Relaxed surfaces of Ta3RhGe2C (Fd-3m)

Miller indices refer to the conventional cell with roughly a = 11.7 Å. A slab's termination, or an adsorbate's site, needn't be the most stable one. Unless it was free, the lattice is the bulk crystal's, which may come from another functional.

A (110) slab (12 C, 24 Ge, 12 Rh and 36 Ta atoms), relaxed in r2SCAN with the first 28 atoms held:
84
Lattice="8.2635 0 0 0 11.6864 0 0 0 25.8315" pbc="T T F"
Ta 4.68 1.461 11.635
Ta 7.715 1.461 11.635
Ge 2.066 5.417 11.582
Ge 6.198 6.269 11.582
Ta 0.549 10.226 11.635
Ta 3.583 10.226 11.635
Rh 2.066 2.922 12.184
C 6.198 2.922 12.184
C 2.066 8.765 12.184
Rh 6.198 8.765 12.184
Ta 4.68 4.382 12.733
Ta 7.715 4.382 12.733
Ta 0.549 7.304 12.733
Ta 3.583 7.304 12.733
Ge 2.066 0.426 12.786
Ge 6.198 11.261 12.786
Rh 0 0 14.25
Rh 4.132 0 14.25
Ta 6.198 2.237 14.25
Ge 0.602 2.496 14.25
Ge 3.53 2.496 14.25
Ta 2.066 5.158 14.25
C 0 5.843 14.25
C 4.132 5.843 14.25
Ta 6.198 6.528 14.25
Ge 4.734 9.191 14.25
Ge 7.661 9.191 14.25
Ta 2.066 9.45 14.25
Ge 2.066 5.23 7.28
Ge 6.198 6.457 7.28
Ge 2.066 0.523 7.437
Ge 6.198 11.163 7.437
C 6.198 2.98 7.939
Ta 4.588 4.41 7.859
Ta 7.807 4.41 7.859
Ta 0.456 7.276 7.859
Ta 3.675 7.276 7.859
C 2.066 8.707 7.939
Rh 2.066 2.882 8.122
Rh 6.198 8.804 8.122
Ta 4.725 1.476 8.572
Ta 7.671 1.476 8.572
Ta 0.593 10.211 8.572
Ta 3.539 10.211 8.572
C 0 0 10.071
C 4.132 0 10.071
Ta 2.066 0.711 10.145
Ge 0.639 3.4 10.097
Ge 3.493 3.4 10.097
Ta 6.198 3.678 10.142
Ta 2.066 8.008 10.142
Ge 4.77 8.286 10.097
Ge 7.625 8.286 10.097
Ta 6.198 10.975 10.145
Rh 0 5.843 10.29
Rh 4.132 5.843 10.29
Ge 2.066 0.412 15.695
Ge 6.198 11.275 15.695
Ta 4.676 4.396 15.777
Ta 7.719 4.396 15.777
Ta 0.544 7.291 15.777
Ta 3.588 7.291 15.777
Rh 2.066 2.915 16.239
Rh 6.198 8.771 16.239
C 6.198 2.919 16.288
C 2.066 8.768 16.288
Ta 4.679 1.473 16.998
Ta 7.716 1.473 16.998
Ge 2.066 5.314 17.002
Ge 6.198 6.372 17.002
Ta 0.547 10.213 16.998
Ta 3.584 10.213 16.998
Ta 6.198 3.832 18.139
Ta 2.066 7.855 18.139
Rh 0 5.843 18.155
Rh 4.132 5.843 18.155
Ta 2.066 0.721 18.261
Ta 6.198 10.965 18.261
C 0 0 18.423
C 4.132 0 18.423
Ge 0.621 3.36 18.557
Ge 3.511 3.36 18.557
Ge 4.753 8.326 18.557
Ge 7.643 8.326 18.557

A (111) slab (8 C, 16 Ge, 8 Rh and 24 Ta atoms), relaxed in r2SCAN with the first 21 atoms held:
56
Lattice="8.2635 0 0 -4.1318 7.1564 0 0 0 27.4449" pbc="T T F"
Ta 2.066 1.826 11.219
Ta 0.549 4.454 11.219
Ta 3.583 4.454 11.219
Ge -2.066 4.273 12.756
Ge -3.53 6.809 12.756
Ge -0.602 6.809 12.756
Ta -0.549 2.069 12.906
Ta 4.68 2.069 12.906
Ta 2.066 6.597 12.906
Ge 2.066 3.578 13.248
Rh 2.066 1.193 14.197
C 6.198 1.193 14.197
Rh 0 4.771 14.197
Rh 4.132 4.771 14.197
Ge -2.066 5.964 15.147
Ta 4.68 0.317 15.489
Ta 7.715 0.317 15.489
Ta 6.198 2.945 15.489
Ge 0.602 2.733 15.638
Ge 3.53 2.733 15.638
Ge 2.066 5.268 15.638
C 2.066 3.578 7.742
Rh 4.187 0.032 7.811
Rh 8.208 0.032 7.811
Rh 6.198 3.514 7.811
Ge 6.198 1.193 8.159
Ta 0.536 2.695 8.718
Ta 3.596 2.695 8.718
Ta 2.066 5.344 8.718
Ge 2.066 0.437 8.87
Ge -0.654 5.149 8.87
Ge 4.786 5.149 8.87
Ta 4.69 0.322 10.432
Ta 7.705 0.322 10.432
Ta 6.198 2.933 10.432
C 0.002 2.387 10.782
C 4.13 2.387 10.782
C 2.066 5.961 10.782
Rh -2.066 5.964 10.877
Ta 2.066 0.612 17.086
Ta -0.503 5.062 17.086
Ta 4.635 5.062 17.086
Rh 2.066 3.578 17.477
C 4.147 0.009 17.552
C 8.249 0.009 17.552
C 6.198 3.561 17.552
Ta -0.477 2.11 18.061
Ta 4.609 2.11 18.061
Ta 2.066 6.515 18.061
Ta -2.066 4.258 19.492
Ta -3.543 6.817 19.492
Ta -0.588 6.817 19.492
Ge 2.066 1.918 19.569
Ge 0.628 4.409 19.569
Ge 3.504 4.409 19.569
Ge 6.198 1.193 20.035

A (100) slab (8 C, 16 Ge, 8 Rh and 24 Ta atoms), relaxed in r2SCAN:
56
Lattice="8.2635 0 0 0 8.2635 0 0 0 26.5864" pbc="T T F"
Ta 0.22 2.504 7.803
Ta 3.912 5.759 7.803
Ge 6.109 1.376 8.253
Ge 6.286 6.887 8.253
Ta 6.198 4.132 8.552
C 4.055 4.033 8.848
C 0.077 4.23 8.848
Ge 2.307 1.498 8.881
Ge 1.825 6.765 8.881
Rh 8.203 0.072 9.079
Rh 4.192 8.191 9.079
Ta 2.066 4.132 9.677
Ta 4.604 2.553 10.311
Ta 7.792 5.71 10.311
Ta 7.694 2.561 10.379
Ta 4.701 5.703 10.379
Ta 6.198 0 11.161
Ge 0.679 0.015 11.399
Ge 3.453 8.248 11.399
C 6.152 2.058 11.824
C 6.243 6.206 11.824
Rh 2.057 2.12 11.924
Rh 2.075 6.144 11.924
Ge 0.6 4.138 12.211
Ge 3.532 4.125 12.211
Ta 6.198 4.132 12.566
Ta 4.652 1.518 13.294
Ta 7.715 1.546 13.293
Ta 4.68 6.718 13.293
Ta 7.743 6.746 13.294
Ta 2.066 0 14.02
Ge 2.059 2.666 14.375
Ge 2.072 5.598 14.375
Rh 0.054 4.141 14.663
Rh 4.078 4.123 14.663
C 8.255 0.046 14.762
C 4.14 8.218 14.762
Ge 6.182 2.745 15.187
Ge 6.213 5.519 15.187
Ta 6.198 0 15.425
Ta 3.637 1.497 16.208
Ta 0.495 6.767 16.208
Ta 0.487 1.594 16.276
Ta 3.644 6.67 16.276
Ta 2.066 4.132 16.909
Rh 6.125 2.006 17.507
Rh 6.27 6.258 17.507
C 1.967 2.143 17.739
Ge 7.696 3.891 17.705
Ge 4.699 4.372 17.705
C 2.164 6.121 17.739
Ta 2.066 0 18.034
Ge 7.574 0.088 18.333
Ge 4.822 8.175 18.333
Ta 3.694 2.286 18.783
Ta 0.438 5.978 18.783

A (211) slab (20 C, 40 Ge, 20 Rh and 60 Ta atoms), relaxed in r2SCAN with the first 52 atoms held:
140
Lattice="8.2635 0 0 0 20.2414 0 0 0 26.8274" pbc="T T F"
Ta 4.68 1.291 11.345
Ta 7.715 1.291 11.345
Ta 4.68 16.472 11.345
Ta 7.715 16.472 11.345
Ge 4.734 8.188 11.376
Ge 7.661 8.188 11.376
Ge 2.066 14.935 11.526
Ta 2.066 2.978 11.587
Ta 2.066 8.039 11.587
Rh 2.066 0 12.221
C 6.198 0 12.221
Ge 6.198 5.798 12.221
C 2.066 10.121 12.221
Rh 6.198 10.121 12.221
Ge 6.198 14.444 12.221
Ge 2.066 5.306 12.916
Ta 2.066 12.203 12.855
Ta 2.066 17.263 12.855
Ta 4.68 3.769 13.097
Ta 7.715 3.769 13.097
Ge 4.734 12.053 13.066
Ge 7.661 12.053 13.066
Ta 4.68 18.95 13.097
Ta 7.715 18.95 13.097
Rh 0 6.747 13.414
Rh 4.132 6.747 13.414
C 0 16.868 13.414
C 4.132 16.868 13.414
Ta 0.549 9.725 13.73
Ta 3.583 9.725 13.73
Ta 0.549 14.786 13.73
Ta 3.583 14.786 13.73
Ge 0.602 1.441 13.761
Ge 3.53 1.441 13.761
Ge 6.198 8.188 13.911
Ta 6.198 1.291 13.973
Ta 6.198 16.472 13.973
Rh 2.066 3.374 14.606
C 6.198 3.374 14.606
Ge 2.066 7.697 14.606
C 2.066 13.494 14.606
Rh 6.198 13.494 14.606
Ge 2.066 19.292 14.606
Ta 6.198 5.456 15.24
Ta 6.198 10.516 15.24
Ge 6.198 18.8 15.302
Ge 0.602 5.306 15.452
Ge 3.53 5.306 15.452
Ta 0.549 12.203 15.482
Ta 3.583 12.203 15.482
Ta 0.549 17.263 15.482
Ta 3.583 17.263 15.482
Ge 6.198 19.251 7.583
C 2.066 3.502 7.703
Rh 6.198 3.697 7.954
Ge 2.066 18.637 8.036
Ge 4.734 5.693 8.109
Ge 7.662 5.693 8.109
Ta 2.066 5.468 8.19
Ta 2.066 10.364 8.357
C 4.225 10.083 8.458
C 8.171 10.083 8.458
Ta 4.686 12.164 8.567
Ta 7.709 12.164 8.567
Ta 4.59 17.38 8.571
Ta 7.806 17.38 8.571
Ge 0.447 14.823 8.689
Ge 3.684 14.823 8.689
Ge 6.198 1.422 8.866
Ta 0.484 3.036 8.881
Ta 3.648 3.036 8.881
Rh 4.177 20.198 8.888
Rh 8.218 20.198 8.888
Ta 0.53 8.075 9
Ta 3.601 8.075 9
Ta 6.198 9.732 9.314
Ge 2.066 12.751 9.414
Ta 6.198 14.73 9.356
Ge 2.066 0.955 9.722
C 2.066 6.783 9.833
C 6.198 16.831 9.83
Rh 6.198 6.802 9.893
Rh 2.066 16.714 9.855
Ta 6.198 3.76 10.465
Ta 6.198 18.902 10.534
Ge 6.198 12.083 10.636
Ta 0.531 5.447 10.701
Ta 3.601 5.447 10.701
Ta 0.549 10.586 10.722
Ta 3.583 10.586 10.722
Ge 0.685 18.756 10.706
Ge 3.447 18.756 10.706
C 0.003 3.359 10.964
C 4.128 3.359 10.964
Rh 0.033 13.483 11.12
Rh 4.099 13.483 11.12
C 0.017 10.116 15.805
C 4.115 10.116 15.805
Rh 0.076 20.235 15.766
Rh 4.056 20.235 15.766
Ta 4.629 7.995 16.046
Ta 7.767 7.995 16.046
Ta 4.645 2.96 16.061
Ta 7.751 2.96 16.061
Ge 4.804 14.926 16.138
Ge 7.591 14.926 16.138
Ge 2.066 1.455 16.253
Ta 2.066 14.831 16.288
Ta 2.066 9.66 16.483
Ge 6.198 0.894 16.819
Rh 2.066 6.69 16.943
Rh 6.198 16.951 16.9
C 6.198 6.751 16.963
C 2.066 16.924 16.989
Ge 6.198 12.47 17.343
Ta 2.066 3.798 17.495
Ta 4.68 5.463 17.834
Ta 7.715 5.463 17.834
Ta 4.657 10.394 17.8
Ta 7.739 10.394 17.8
Ta 2.066 19.003 17.784
Ge 2.066 11.884 17.925
Rh 0.103 13.46 17.962
Rh 4.028 13.46 17.962
C 0.083 3.455 18.333
C 4.049 3.455 18.333
Ta 0.483 16.299 18.251
Ta 3.649 16.299 18.251
Ge 4.698 18.754 18.299
Ge 7.697 18.754 18.299
Ta 0.457 1.32 18.384
Ta 3.675 1.32 18.384
Ta 6.198 3.081 18.466
Ta 6.198 8.073 18.531
Ge 0.628 8.065 18.616
Ge 3.504 8.065 18.616
Ge 6.198 15.074 18.764
C 2.066 0.314 19.131
Rh 6.198 0.371 19.083
Ge 2.066 14.428 19.218

A (211) slab (20 C, 40 Ge, 20 Rh and 60 Ta atoms), relaxed in r2SCAN with the first 47 atoms held:
140
Lattice="8.2635 0 0 0 20.2414 0 0 0 26.1938" pbc="T T F"
C 2.066 3.374 11.587
Rh 6.198 3.374 11.587
Ge 6.198 7.697 11.587
Rh 2.066 13.494 11.587
C 6.198 13.494 11.587
Ge 6.198 19.292 11.587
Ta 2.066 5.456 12.221
Ta 2.066 10.516 12.221
Ge 2.066 18.8 12.283
Ge 4.734 5.306 12.432
Ge 7.661 5.306 12.432
Ta 4.68 12.203 12.463
Ta 7.715 12.203 12.463
Ta 4.68 17.263 12.463
Ta 7.715 17.263 12.463
Rh 0 0 12.78
Rh 4.132 0 12.78
C 0 10.121 12.78
C 4.132 10.121 12.78
Ta 0.549 2.978 13.097
Ta 3.583 2.978 13.097
Ta 0.549 8.039 13.097
Ta 3.583 8.039 13.097
Ge 0.602 14.935 13.128
Ge 3.53 14.935 13.128
Ge 6.198 1.441 13.278
Ta 6.198 9.725 13.339
Ta 6.198 14.786 13.339
Ge 2.066 0.949 13.973
C 2.066 6.747 13.973
Rh 6.198 6.747 13.973
Ge 2.066 12.545 13.973
Rh 2.066 16.868 13.973
C 6.198 16.868 13.973
Ta 6.198 3.769 14.606
Ta 6.198 18.95 14.606
Ge 6.198 12.053 14.668
Ta 0.549 5.456 14.849
Ta 3.583 5.456 14.849
Ta 0.549 10.516 14.849
Ta 3.583 10.516 14.849
Ge 0.602 18.8 14.818
Ge 3.53 18.8 14.818
C 0 3.374 15.166
C 4.132 3.374 15.166
Rh 0 13.494 15.166
Rh 4.132 13.494 15.166
Ge 2.066 11.91 7.203
Ge 0.159 7.923 7.466
Ge 3.972 7.923 7.466
Ge 4.767 18.893 7.594
Ge 7.628 18.893 7.594
Ta 2.066 3.584 7.733
Ta 2.066 18.932 7.672
C 4.215 3.278 7.832
C 8.18 3.278 7.832
Ge 2.066 14.455 7.847
Ta 4.684 5.384 7.881
Ta 7.711 5.384 7.881
Ta 4.33 10.516 8.039
Ta 8.065 10.516 8.039
Rh 4.264 13.447 8.179
Rh 8.131 13.447 8.179
Ge 6.198 15.048 8.259
Ta 0.544 1.265 8.372
Ta 3.588 1.265 8.372
Ta 0.584 16.562 8.396
Ta 3.548 16.562 8.396
Ta 6.198 2.952 8.661
Ta 6.198 8.002 8.822
Ge 2.066 5.976 8.908
C 6.198 10.134 9.053
C 2.066 0.005 9.263
Rh 6.198 0.043 9.27
Rh 2.066 10.186 9.321
Ta 6.198 17.294 9.734
Ta 6.198 12.155 9.812
Ge 6.198 5.323 9.968
Ta 0.554 3.818 10.092
Ta 3.577 3.818 10.092
Ge 0.666 12.17 10.062
Ge 3.465 12.17 10.062
Ta 0.492 18.969 10.148
Ta 3.64 18.969 10.148
C 0 16.848 10.387
C 4.132 16.848 10.387
Rh 0.031 6.71 10.475
Rh 4.101 6.71 10.475
Ge 4.73 1.474 10.737
Ge 7.665 1.474 10.737
Ta 4.701 9.742 10.695
Ta 7.694 9.742 10.695
Ta 4.697 14.784 10.672
Ta 7.698 14.784 10.672
Ge 2.066 8.172 10.78
Ta 2.066 1.261 11.024
Ta 2.066 16.377 10.989
Ta 4.649 16.454 15.422
Ta 7.747 16.454 15.422
Ta 4.658 1.281 15.497
Ta 7.737 1.281 15.497
Ge 4.803 8.219 15.486
Ge 7.592 8.219 15.486
Ge 2.066 14.919 15.611
Ta 2.066 2.991 15.718
Ta 2.066 8.078 15.66
Rh 2.066 0.004 16.23
Ge 6.198 14.391 16.208
Rh 6.198 10.222 16.292
C 2.066 10.165 16.353
C 6.198 20.18 16.372
Ge 6.198 5.787 16.452
Ta 2.066 17.239 16.89
Ta 2.066 12.22 17.185
Ta 4.619 3.705 17.275
Ta 7.776 3.705 17.275
Ge 2.066 5.325 17.299
Rh 0.034 6.764 17.312
Rh 4.098 6.764 17.312
Ta 4.63 18.929 17.255
Ta 7.765 18.929 17.255
Ta 0.489 9.561 17.626
Ta 3.642 9.561 17.626
Ge 4.708 12.016 17.609
Ge 7.687 12.016 17.609
C 0.051 16.862 17.671
C 4.081 16.862 17.671
Ta 0.464 14.766 17.757
Ta 3.668 14.766 17.757
Ta 6.198 16.562 17.842
Ta 6.198 1.29 17.981
Ge 0.581 1.102 18.149
Ge 3.551 1.102 18.149
Ge 6.198 8.292 18.124
Rh 2.066 3.072 18.235
C 6.198 3.262 18.46
C 2.066 13.779 18.533
Rh 6.198 13.867 18.474
Ge 2.066 7.682 18.613
Ge 2.066 19.277 18.73

A (311) slab (12 C, 24 Ge, 12 Rh and 36 Ta atoms), relaxed in r2SCAN with the first 35 atoms held:
84
Lattice="8.2635 0 0 -4.1318 13.7035 0 0 0 26.9934" pbc="T T F"
Ta 2.066 12.75 11.235
Ge -3.53 12.639 11.469
Ge -0.602 12.639 11.469
Ta 4.68 1.742 11.648
Ta 7.715 1.742 11.648
Ta 2.066 3.445 11.593
Ge 6.198 6.332 11.726
Ge 2.066 5.969 12.496
Ta 0.549 10.463 12.529
Ta 3.583 10.463 12.529
Rh 2.066 0.623 12.735
C 6.198 0.623 12.735
Rh 0 7.475 12.735
Rh 4.132 7.475 12.735
Ta -0.549 4.487 12.942
Ta 4.68 4.487 12.942
Ge -2.066 8.98 12.974
Ge 2.066 8.617 13.745
Ta 0.549 13.207 13.823
Ta 3.583 13.207 13.823
Ta -2.066 11.504 13.878
Ge 0.602 2.31 14.001
Ge 3.53 2.31 14.001
Ta 6.198 2.2 14.236
Rh 2.066 4.36 14.497
C 6.198 4.36 14.497
C 0 11.212 14.497
C 4.132 11.212 14.497
Ta 6.198 6.521 14.759
Ge 0.602 6.41 14.993
Ge 3.53 6.41 14.993
Ta 2.066 10.92 15.117
Ge 2.066 0.103 15.25
Ta -0.549 9.217 15.172
Ta 4.68 9.217 15.172
Ge -0.54 5.723 7.602
Ge 4.672 5.723 7.602
C 2.066 3.355 7.7
Ta 2.066 5.338 7.836
Rh 6.198 3.838 7.963
Ge 2.066 12.73 8.219
Ta 0.704 8.076 8.264
Ta 3.428 8.076 8.264
Ge 6.198 1.607 8.96
Ta 0.489 3.055 8.958
Ta 3.643 3.055 8.958
Rh 6.198 6.781 9.337
C 2.066 6.888 9.317
Ta 0.691 10.784 9.417
Ta 3.441 10.784 9.417
Rh 4.283 0.145 9.463
Rh 8.112 0.145 9.463
Ge 2.066 1.077 10.127
Ta 0.489 5.781 10.309
Ta 3.643 5.781 10.309
Ta 6.198 4.003 10.425
Ge -0.681 8.671 10.354
Ge 4.812 8.671 10.354
C 0.009 3.733 10.928
C 4.123 3.733 10.928
Ta 2.066 8.406 10.897
C 2.066 10.581 10.996
Rh -2.066 10.584 11.172
Rh -0.059 1.223 16.061
Rh 4.191 1.223 16.061
Ta -0.492 4.097 16.072
Ta 4.623 4.097 16.072
C -2.066 8.127 16.239
Rh 2.066 8.09 16.224
Ge 2.066 13.362 16.281
Ta -0.533 11.894 16.412
Ta 4.665 11.894 16.412
Ge 2.066 2.644 16.661
Ta 2.066 5.362 17.15
Ge 6.198 2.259 17.343
Ta -0.467 7.112 17.287
Ta 4.599 7.112 17.287
Ge 0.666 9.813 17.581
Ge 3.466 9.813 17.581
Ta -2.066 9.629 17.71
C 0.038 5.115 17.866
C 4.093 5.115 17.866
Ta 6.198 4.973 18.362
Ge -2.066 7.481 19.396

A (111) slab (16 C, 32 Ge, 16 Rh and 48 Ta atoms), relaxed in r2SCAN with the first 50 atoms held:
112
Lattice="8.2635 0 0 0 14.3128 0 0 0 28.3943" pbc="T T F"
C 0 2.385 11.773
C 4.132 2.385 11.773
Rh 2.066 5.964 11.773
C 6.198 5.964 11.773
C 0 9.542 11.773
C 4.132 9.542 11.773
C 2.066 13.12 11.773
Rh 6.198 13.12 11.773
Ta 6.198 1.826 12.168
Ta 4.68 4.454 12.168
Ta 7.715 4.454 12.168
Ta 2.066 8.983 12.168
Ta 0.549 11.611 12.168
Ta 3.583 11.611 12.168
Ge 2.066 4.273 13.706
Ge 0.602 6.809 13.706
Ge 3.53 6.809 13.706
Ge 6.198 11.43 13.706
Ge 4.734 13.965 13.706
Ge 7.661 13.965 13.706
Ta 0.549 2.069 13.855
Ta 3.583 2.069 13.855
Ta 6.198 6.597 13.855
Ta 4.68 9.225 13.855
Ta 7.715 9.225 13.855
Ta 2.066 13.754 13.855
Ge 6.198 3.578 14.197
Ge 2.066 10.735 14.197
C 2.066 1.193 15.147
Rh 6.198 1.193 15.147
Rh 0 4.771 15.147
Rh 4.132 4.771 15.147
Rh 2.066 8.349 15.147
C 6.198 8.349 15.147
Rh 0 11.927 15.147
Rh 4.132 11.927 15.147
Ge 2.066 5.964 16.096
Ge 6.198 13.12 16.096
Ta 0.549 0.317 16.438
Ta 3.583 0.317 16.438
Ta 2.066 2.945 16.438
Ta 4.68 7.473 16.438
Ta 7.715 7.473 16.438
Ta 6.198 10.101 16.438
Ge 4.734 2.733 16.588
Ge 7.661 2.733 16.588
Ge 6.198 5.268 16.588
Ge 0.602 9.89 16.588
Ge 3.53 9.89 16.588
Ge 2.066 12.425 16.588
Ge 2.066 6.022 7.579
Rh 2.066 3.686 8.634
C 6.198 3.596 8.712
Rh 0.03 7.139 8.661
Rh 4.102 7.139 8.661
C 2.066 10.714 8.722
Rh 0.113 0.046 8.786
Rh 4.019 0.046 8.786
Rh 6.198 10.606 8.79
Ge 2.066 1.34 9.115
Ge 6.198 8.25 9.101
Ta 4.676 2.694 9.694
Ta 7.719 2.694 9.694
Ta 6.198 5.369 9.679
Ta 0.515 9.842 9.68
Ta 3.617 9.842 9.68
Ta 2.066 12.487 9.696
Ge 6.198 0.432 9.774
Ge 4.788 12.3 9.795
Ge 7.607 12.3 9.795
Ge 0.626 5.142 9.865
Ge 3.505 5.142 9.865
Ge 2.066 7.625 9.865
Ta 0.57 0.329 11.377
Ta 3.562 0.329 11.377
Ta 2.066 2.943 11.388
Ta 4.695 7.481 11.382
Ta 7.7 7.481 11.382
Ta 6.198 10.067 11.38
Ta 0.495 5.057 18.041
Ta 3.637 5.057 18.041
Ta 2.066 7.774 18.033
Ta 4.62 12.212 18.039
Ta 7.775 12.212 18.039
Ta 6.198 0.632 18.05
Rh 2.066 10.745 18.436
C 4.135 0.005 18.512
C 8.26 0.005 18.512
C 2.066 3.58 18.516
Rh 6.198 3.566 18.452
C 4.142 7.158 18.493
C 8.253 7.158 18.493
C 6.198 10.726 18.486
Ta 0.573 2.062 18.993
Ta 3.559 2.062 18.993
Ta 6.198 6.506 19
Ta 4.614 9.258 18.997
Ta 7.781 9.258 18.997
Ta 2.066 13.792 18.975
Ta 2.066 4.417 20.419
Ta 0.553 6.85 20.442
Ta 3.578 6.85 20.442
Ta 6.198 11.363 20.43
Ta 4.818 13.916 20.425
Ta 7.577 13.916 20.425
Ge 4.746 4.387 20.532
Ge 7.649 4.387 20.532
Ge 2.066 9.083 20.503
Ge 0.646 11.586 20.528
Ge 3.486 11.586 20.528
Ge 6.198 1.917 20.564
Ge 6.198 8.335 20.988

A (511) slab (20 C, 40 Ge, 20 Rh and 60 Ta atoms), relaxed in r2SCAN with the first 56 atoms held:
140
Lattice="8.2635 0 0 -4.1318 21.4693 0 0 0 27.0851" pbc="T T F"
Ta 0.549 2.913 11.386
Ta 3.583 2.913 11.386
Ta -2.066 17.307 11.614
Ge -0.602 8.631 11.927
Ge 4.734 8.631 11.927
Ta 0.549 15.636 11.948
Ta 3.583 15.636 11.948
Ta 2.066 12.909 11.983
Rh 0 0 12.08
Rh 4.132 0 12.08
Ge 6.198 1.524 12.069
Rh -2.066 10.735 12.08
C 2.066 10.735 12.08
Ge -2.066 19.945 12.091
Ta 0.549 5.833 12.212
Ta 3.583 5.833 12.212
Ta 2.066 8.56 12.177
Ge -0.602 12.838 12.232
Ge 4.734 12.838 12.232
Ta 6.198 4.162 12.545
Ta 0.549 18.556 12.774
Ta 3.583 18.556 12.774
Ge 2.066 1.293 12.888
C 0 3.976 13.204
C 4.132 3.976 13.204
Rh -2.066 14.71 13.204
C 2.066 14.71 13.204
Ge 6.198 6.659 13.521
Ta 0.549 10.865 13.635
Ta 3.583 10.865 13.635
Ta 2.066 3.789 13.863
Ta 4.68 2.118 14.197
Ta 7.715 2.118 14.197
Ge -0.602 16.582 14.176
Ge 4.734 16.582 14.176
Ta 2.066 20.86 14.232
Ge 2.066 6.427 14.34
Rh 0 7.952 14.329
Rh 4.132 7.952 14.329
Ge 6.198 9.476 14.318
Rh -2.066 18.686 14.329
C 2.066 18.686 14.329
Ta 2.066 16.512 14.426
Ta 0.549 13.785 14.461
Ta 3.583 13.785 14.461
Ge -3.53 20.79 14.482
Ge -0.602 20.79 14.482
Ta -2.066 12.114 14.795
Ta -0.549 5.038 15.023
Ta 4.68 5.038 15.023
Ge 2.066 9.244 15.137
Rh 2.066 1.193 15.453
C 6.198 1.193 15.453
C 0 11.927 15.453
C 4.132 11.927 15.453
Ge -2.066 14.61 15.77
Ge 0.621 18.517 7.615
Ge 3.511 18.517 7.615
Ta -3.409 21.191 7.558
Ta -0.722 21.191 7.558
Ge 2.066 6.921 7.719
Ta -2.066 18.554 7.754
Ta 0.721 2.59 8.346
Ta 3.411 2.59 8.346
Ta 2.066 9.541 8.352
C -0.035 9.456 8.87
C 4.166 9.456 8.87
Ge 2.066 12.335 8.908
Rh 2.066 20.221 8.885
C -2.066 20.289 8.887
Ta -0.52 16.577 9.156
Ta 4.652 16.577 9.156
Ge 4.819 0.751 9.514
Ge 7.577 0.751 9.514
Ge 2.066 15.067 9.54
Ta 2.066 5.017 9.596
Ta 6.198 9.318 9.629
Ge -2.066 12.059 9.674
Ge -0.603 4.899 9.775
Ge 4.735 4.899 9.775
Ta 0.475 7.602 9.779
Ta 3.657 7.602 9.779
C 2.066 2.786 9.901
Rh 6.198 2.84 10
Rh 0.078 13.556 10.029
Rh 4.054 13.556 10.029
Ta -3.681 19.444 10.037
Ta -0.451 19.444 10.037
Ta 2.066 0.559 10.135
Ta 2.066 17.652 10.177
Ge -2.066 14.799 10.375
Ta 0.491 10.738 10.491
Ta 3.641 10.738 10.491
Rh 6.198 6.713 10.927
C 0.02 17.497 10.948
C 4.112 17.497 10.948
C 2.066 6.726 10.954
Ge 2.066 20.18 11.3
Ta 0.473 18.687 15.894
Ta 3.659 18.687 15.894
Ta 2.066 11.763 16.055
Ta 6.198 7.351 16.297
Rh 2.066 5.189 16.388
Ta -0.486 10.028 16.427
Ta 4.617 10.028 16.427
Rh 0.033 15.845 16.377
Rh 4.098 15.845 16.377
Ge 0.703 3.113 16.466
Ge 3.428 3.113 16.466
Ta 6.198 3.018 16.63
C 6.198 5.187 16.553
Ge -2.066 17.364 16.714
Ta 4.612 0.361 16.781
Ta 7.783 0.361 16.781
Ge 0.673 7.19 16.884
Ge 3.459 7.19 16.884
Ge 2.066 14.456 16.887
Ta -2.066 20.119 16.871
Ta -0.48 12.924 17.316
Ta 4.612 12.924 17.316
Ge 2.066 17.061 17.455
C 6.198 9.114 17.594
Rh 2.066 9.184 17.562
C 0.001 19.915 17.559
C 4.131 19.915 17.559
Ta 2.066 19.755 18.045
Ge 2.066 1.13 18.154
Ta -0.699 5.27 18.153
Ta 4.831 5.27 18.153
Rh 2.066 12.522 18.42
Rh -0.102 2.357 18.567
Rh 4.234 2.357 18.567
C -2.066 12.878 18.589
Ta -0.698 8.144 18.844
Ta 4.83 8.144 18.844
Ta -2.066 10.885 18.787
Ge 0.577 10.622 19.022
Ge 3.554 10.622 19.022
Ge 6.198 0.882 19.052
Ge 6.198 3.506 19.651
